Relaxed structures: R-3m CuCrO2(1-102) on P4/nmm SrHCl(001)

2 cells of CuCrO2(1-102) on 2 of SrHCl(001), with [1-10-1] along [110]; the film is strained by −2.7% and −3.1% in the plane and +3.2% along its normal. The learned potential PET-MAD placed the film on the substrate, for up to three pairs of terminations. DFT then relaxed up to 6 Å on each side of the interface, with the rest of the substrate held and the rest of the film rigid, and the same atoms of each slab alone.

The interface (12 Cl, 16 Cr, 16 Cu, 12 H, 32 O and 12 Sr atoms), relaxed in r2SCAN+rVV10:
100
Lattice="4.0846 4.0846 0 -4.0846 4.0846 0 0 0 53.76" pbc="T T F"
Cl -2.04 4.09 6.931
Cl 2.045 4.09 6.931
Sr 0.003 2.045 8.044
Sr 0.003 6.13 8.044
H 0.001 0.001 9.449
H -2.044 2.044 9.448
H 2.04 2.044 9.448
H 0.001 4.086 9.449
Sr -2.043 4.087 10.843
Sr 2.041 4.087 10.843
Cl 0 2.042 11.895
Cl 0 6.127 11.895
Cl -2.042 4.085 13.952
Cl 2.042 4.085 13.952
Sr 0 2.042 14.986
Sr 0 6.127 14.986
H 0 0 16.395
H -2.042 2.042 16.395
H 2.042 2.042 16.395
H 0 4.085 16.395
Sr -2.042 4.085 17.803
Sr 2.042 4.085 17.803
Cl 0 2.042 18.837
Cl 0 6.127 18.837
Cl -2.042 4.085 20.894
Cl 2.042 4.085 20.894
Sr 0.005 2.044 21.895
Sr -0.006 6.118 21.994
H 1.987 2.052 23.339
H 0.015 4.024 23.339
H -0.009 0.048 23.362
H -1.99 2.027 23.363
Sr -2.048 4.072 24.686
Sr 2.076 4.111 24.852
Cl -0.072 6.046 25.577
Cl 0.116 2.144 26.027
O 1.868 5.928 28.004
O -0.169 7.967 28.004
Cr -0.395 1.619 28.529
Cr -2.509 3.589 28.676
Cu 0.674 4.745 28.675
Cu -1.353 6.772 28.674
O -0.569 3.506 29.145
O -2.592 5.53 29.144
O -0.747 1.265 30.432
O -2.8 3.297 30.533
Cu 2.12 4.133 31.026
Cr -0.928 3.115 31.058
Cr -2.982 5.169 31.058
Cu 0.064 6.162 31.071
O 0.917 2.93 31.666
O -1.139 4.959 31.674
O -1.345 2.702 32.965
O -3.393 4.75 32.965
Cr 0.508 2.516 33.567
Cr -1.534 4.559 33.567
Cu 1.529 5.581 33.566
Cu -0.514 7.623 33.566
O 2.343 2.346 34.131
O 0.301 4.388 34.131
O 0.172 2.145 35.512
O -1.871 4.187 35.512
Cr -0.036 4.015 36.077
Cu 3.027 5.037 36.076
Cr -2.078 6.057 36.077
Cu 0.985 7.08 36.076
O 1.799 3.844 36.641
O -0.243 5.886 36.641
O -0.372 3.643 38.022
O -2.414 5.686 38.022
Cu -1.601 2.451 38.586
Cr 1.463 3.471 38.587
Cu -3.643 4.493 38.586
Cr -0.579 5.513 38.587
O 3.297 3.3 39.151
O 1.255 5.343 39.151
O 1.126 3.099 40.532
O -0.916 5.142 40.532
Cu -0.103 1.907 41.096
Cu -2.145 3.95 41.096
Cr 0.919 4.969 41.097
Cr -1.123 7.012 41.097
O 2.753 4.799 41.661
O 0.711 6.841 41.661
O 0.53 4.598 43.016
O -1.512 6.64 43.016
Cu -0.689 3.376 43.577
Cr 2.356 4.384 43.626
Cu -2.732 5.419 43.577
Cr 0.314 6.426 43.626
O -1.912 2.159 44.155
O -3.954 4.202 44.155
O 2.012 4.039 45.604
O -0.03 6.081 45.604
Cu 0.757 2.785 46.098
Cu -1.285 4.827 46.098
Cr 1.916 5.989 46.073
Cr -0.127 8.031 46.073
O -0.461 1.57 46.756
O -2.504 3.612 46.756

The strained slab of R-3m CuCrO2(1-102) alone (16 Cr, 16 Cu and 32 O atoms), relaxed in r2SCAN+rVV10:
64
Lattice="4.0846 4.0846 0 -4.0846 4.0846 0 0 0 32" pbc="T T F"
O 1.862 5.915 6.653
O -0.18 7.957 6.653
Cr -0.462 1.549 7.281
Cr -2.504 3.591 7.281
Cu 0.664 4.716 7.291
Cu -1.379 6.759 7.291
O -0.573 3.482 7.797
O -2.615 5.524 7.797
O -0.762 1.252 9.156
O -2.804 3.294 9.156
Cr -0.938 3.117 9.721
Cu 2.105 4.118 9.72
Cr -2.981 5.16 9.721
Cu 0.062 6.16 9.72
O 0.902 2.916 10.342
O -1.141 4.958 10.342
O -1.356 2.701 11.634
O -3.398 4.744 11.634
Cr 0.5 2.513 12.243
Cr -1.542 4.555 12.243
Cu 1.52 5.577 12.242
Cu -0.522 7.62 12.242
O 2.334 2.342 12.807
O 0.292 4.384 12.807
O 0.163 2.141 14.188
O -1.879 4.183 14.188
Cr -0.044 4.011 14.753
Cu 3.019 5.034 14.752
Cr -2.086 6.053 14.753
Cu 0.977 7.076 14.752
O 1.79 3.841 15.317
O -0.252 5.883 15.317
O -0.381 3.639 16.698
O -2.423 5.682 16.698
Cu -1.61 2.447 17.262
Cr 1.455 3.467 17.263
Cu -3.652 4.49 17.262
Cr -0.588 5.51 17.263
O 3.289 3.297 17.827
O 1.247 5.339 17.827
O 1.118 3.096 19.209
O -0.924 5.138 19.209
Cu -0.111 1.904 19.773
Cu -2.154 3.946 19.773
Cr 0.911 4.966 19.774
Cr -1.132 7.008 19.774
O 2.745 4.795 20.338
O 0.703 6.837 20.338
O 0.522 4.594 21.692
O -1.521 6.637 21.692
Cu -0.698 3.373 22.253
Cr 2.348 4.38 22.303
Cu -2.74 5.415 22.253
Cr 0.305 6.423 22.303
O -1.92 2.155 22.831
O -3.963 4.198 22.831
O 2.004 4.035 24.28
O -0.039 6.077 24.28
Cr 1.907 5.985 24.749
Cr -0.135 8.027 24.749
Cu 0.749 2.781 24.774
Cu -1.294 4.823 24.774
O -0.47 1.566 25.432
O -2.512 3.608 25.432
